Relaxed structures from a DFT study of these cases:
- bis(tert-butylimido)bis(dimethylamido)molybdenum adsorbed on a full inhibitor layer of (dimethylamino)trimethylsilane (bound by SiMe3(NMe2) → SiC5H14N* + ½ H2; 2.0 per nm²) on bare Mo(110)
- the reaction [C5H14NSi]* + Mo(NtBu)2(NMe2)2 → NMe2* + [C5H14NSi]Mo(NtBu)2(NMe2)* (Mo(NtBu)2(NMe2)2 = bis(tert-butylimido)bis(dimethylamido)molybdenum) at a full inhibitor layer of (dimethylamino)trimethylsilane (bound by SiMe3(NMe2) → SiC5H14N* + ½ H2; 2.0 per nm²) on bare Mo(110)
- the reaction Mo(NtBu)2(NMe2)2 → Mo(NtBu)2(NMe2)* + NMe2* (Mo(NtBu)2(NMe2)2 = bis(tert-butylimido)bis(dimethylamido)molybdenum) at a full inhibitor layer of (dimethylamino)trimethylsilane (bound by SiMe3(NMe2) → SiC5H14N* + ½ H2; 2.0 per nm²) on bare Mo(110)
- the reaction Mo(NtBu)2(NMe2)2 → Mo(NtBu)(NMe2)2* + NtBu* (Mo(NtBu)2(NMe2)2 = bis(tert-butylimido)bis(dimethylamido)molybdenum) at a full inhibitor layer of (dimethylamino)trimethylsilane (bound by SiMe3(NMe2) → SiC5H14N* + ½ H2; 2.0 per nm²) on bare Mo(110)
- bis(tert-butylimido)bis(dimethylamido)molybdenum adsorbed on a full inhibitor layer of (dimethylamino)trimethylsilane (bound by SiMe3(NMe2) → SiC5H14N* + ½ H2; 2.0 per nm²), less one molecule per cell, on bare Mo(110)
- the reaction Mo(NtBu)2(NMe2)2 → Mo(NtBu)(NMe2)2* + NtBu* (Mo(NtBu)2(NMe2)2 = bis(tert-butylimido)bis(dimethylamido)molybdenum) at a full inhibitor layer of (dimethylamino)trimethylsilane (bound by SiMe3(NMe2) → SiC5H14N* + ½ H2; 2.0 per nm²), less one molecule per cell, on bare Mo(110)

They can include metastable forms and reference structures, such as a clean host or a free molecule. Learned potentials proposed many of the starting structures, and made any amorphous part.

A slab (C22H58Mo89N6Si2), relaxed in r2SCAN+rVV10 with the first 44 atoms held:
177
Lattice="12.9631 0 0 -6.1003 11.8623 0 0 0 27.5" pbc="T T F"
Mo 6.482 0 6
Mo 9.15 0.539 6
Mo 11.819 1.078 6
Mo 1.525 1.618 6
Mo 4.194 2.157 6
Mo 6.863 2.696 6
Mo 9.532 3.235 6
Mo -0.762 3.774 6
Mo 1.906 4.314 6
Mo 4.575 4.853 6
Mo 7.244 5.392 6
Mo -3.05 5.931 6
Mo -0.381 6.47 6
Mo 2.288 7.01 6
Mo 4.957 7.549 6
Mo 7.625 8.088 6
Mo -2.669 8.627 6
Mo 0 9.166 6
Mo 2.669 9.706 6
Mo 5.338 10.245 6
Mo -4.957 10.784 6
Mo -2.288 11.323 6
Mo 0 0 8.223
Mo 2.669 0.539 8.223
Mo 5.338 1.078 8.223
Mo 8.007 1.618 8.223
Mo 10.676 2.157 8.223
Mo 0.381 2.696 8.223
Mo 3.05 3.235 8.223
Mo 5.719 3.774 8.223
Mo 8.388 4.314 8.223
Mo -1.906 4.853 8.223
Mo 0.763 5.392 8.223
Mo 3.431 5.931 8.223
Mo 6.1 6.47 8.223
Mo 8.769 7.01 8.223
Mo -1.525 7.549 8.223
Mo 1.144 8.088 8.223
Mo 3.813 8.627 8.223
Mo 6.482 9.166 8.223
Mo -3.813 9.706 8.223
Mo -1.144 10.245 8.223
Mo 1.525 10.784 8.223
Mo 4.194 11.323 8.223
Mo 6.839 2.693 10.43
Mo -0.754 3.766 10.412
Mo 7.609 8.098 10.426
Mo 6.485 0.024 10.462
Mo 9.147 0.536 10.507
Mo 11.813 1.065 10.473
Mo 1.535 1.623 10.463
Mo 4.185 2.139 10.455
Mo 9.517 3.227 10.465
Mo 1.904 4.319 10.456
Mo 4.563 4.843 10.455
Mo 7.248 5.4 10.465
Mo -3.048 5.933 10.452
Mo -0.364 6.484 10.474
Mo 2.311 7.03 10.458
Mo 4.964 7.551 10.45
Mo -2.689 8.614 10.473
Mo -0.002 9.177 10.462
Mo 2.663 9.705 10.471
Mo 5.318 10.218 10.461
Mo -4.952 10.796 10.477
Mo -2.28 11.32 10.452
Mo 8.343 4.262 12.55
Mo 0.785 5.384 12.545
Mo 6.163 6.438 12.52
Mo -0.002 0.006 12.567
Mo 5.359 1.074 12.556
Mo 10.731 2.219 12.613
Mo 0.37 2.668 12.591
Mo 3.008 3.25 12.637
Mo 5.715 3.734 12.581
Mo -1.958 4.859 12.585
Mo 3.44 5.914 12.57
Mo -1.549 7.572 12.598
Mo 6.523 9.176 12.596
Mo -3.812 9.703 12.561
Mo -1.15 10.239 12.584
Mo 8.024 1.605 12.699
Mo 8.826 6.973 12.688
Mo 3.853 8.608 12.69
Mo 1.5 10.721 12.675
Mo 2.682 0.553 12.751
Mo 1.093 8.114 12.782
Mo 4.105 11.348 12.767
N 9.646 1.154 13.989
C -2.69 6.435 14.449
C 1.594 3.344 14.48
H 0.603 2.814 14.648
H -2.213 5.408 14.588
H -1.798 7.11 14.614
H 3.313 6.439 14.849
N 4.22 8.347 14.843
H 1.408 4.349 14.892
H 6.331 8.512 14.875
N 0.738 8.157 14.975
Mo 2.429 9.359 14.979
H 5.071 6.428 15.064
H 0.511 0.538 15.245
N 2.619 0.674 15.182
H 11.176 3.009 15.23
H 5.439 10.033 15.211
H -0.127 10.067 15.222
H -4.75 10.846 15.219
H 5.04 2.799 15.307
H 9.508 3.636 15.27
H 1.594 6.282 15.344
H 7.089 6.4 15.268
C 4.156 6.971 15.318
H -1.296 8.752 15.285
C 9.649 1.47 15.445
H 7.591 2.124 15.432
C 5.438 8.958 15.376
H 4.704 0.387 15.461
H -0.15 6.323 15.537
H -4.383 8.777 15.512
H -2.375 10.779 15.481
C -0.278 9.04 15.576
C -4.719 11.858 15.626
H 11.566 0.554 15.74
Si 2.593 2.404 15.73
C 10.183 2.883 15.681
C 0.772 6.891 15.705
C -2.343 11.822 15.798
H 7.802 0.405 15.861
H 6.519 4.85 15.884
C 8.218 1.407 15.979
C 4.314 3.028 16.092
C 10.572 0.518 16.191
H 4.265 4.118 16.182
C 7.039 5.775 16.167
Si -3.356 6.637 16.233
H 4.09 11.363 16.156
H 4 6.919 16.409
H 5.558 8.753 16.447
C -3.973 8.393 16.451
N 8.368 5.507 16.645
H -0.193 9.042 16.668
N 2.481 9.791 16.717
H -4.784 11.804 16.721
H 10.273 3.061 16.756
H 0.895 7.051 16.781
H -3.172 9.066 16.769
H 3.705 0 16.897
H 6.425 6.298 16.922
H 8.193 1.682 17.035
H 4.682 2.632 17.045
H 10.658 0.817 17.24
H 8.203 8.434 17.211
H 0.634 2.256 17.304
C 1.698 2.49 17.386
H -1.509 5.379 17.406
H -1.244 7.121 17.447
C -2.007 6.347 17.505
H 7.787 3.797 17.699
H 1.779 3.517 17.758
C 8.335 4.731 17.866
H 2.135 1.837 18.146
H 9.336 4.473 18.204
C 2.572 9.823 18.158
H 4.656 10.468 18.156
H 4.433 8.719 18.327
H 0.973 11.282 18.314
H 8.694 0.118 18.397
H 2.185 7.698 18.389
H -2.444 6.4 18.506
H 0.732 8.706 18.528
C 4.036 9.696 18.61
H 7.826 5.267 18.684
C 1.983 11.131 18.7
C 1.795 8.644 18.766
H 4.103 9.789 19.697
H 1.943 11.105 19.792
H 1.899 8.65 19.854
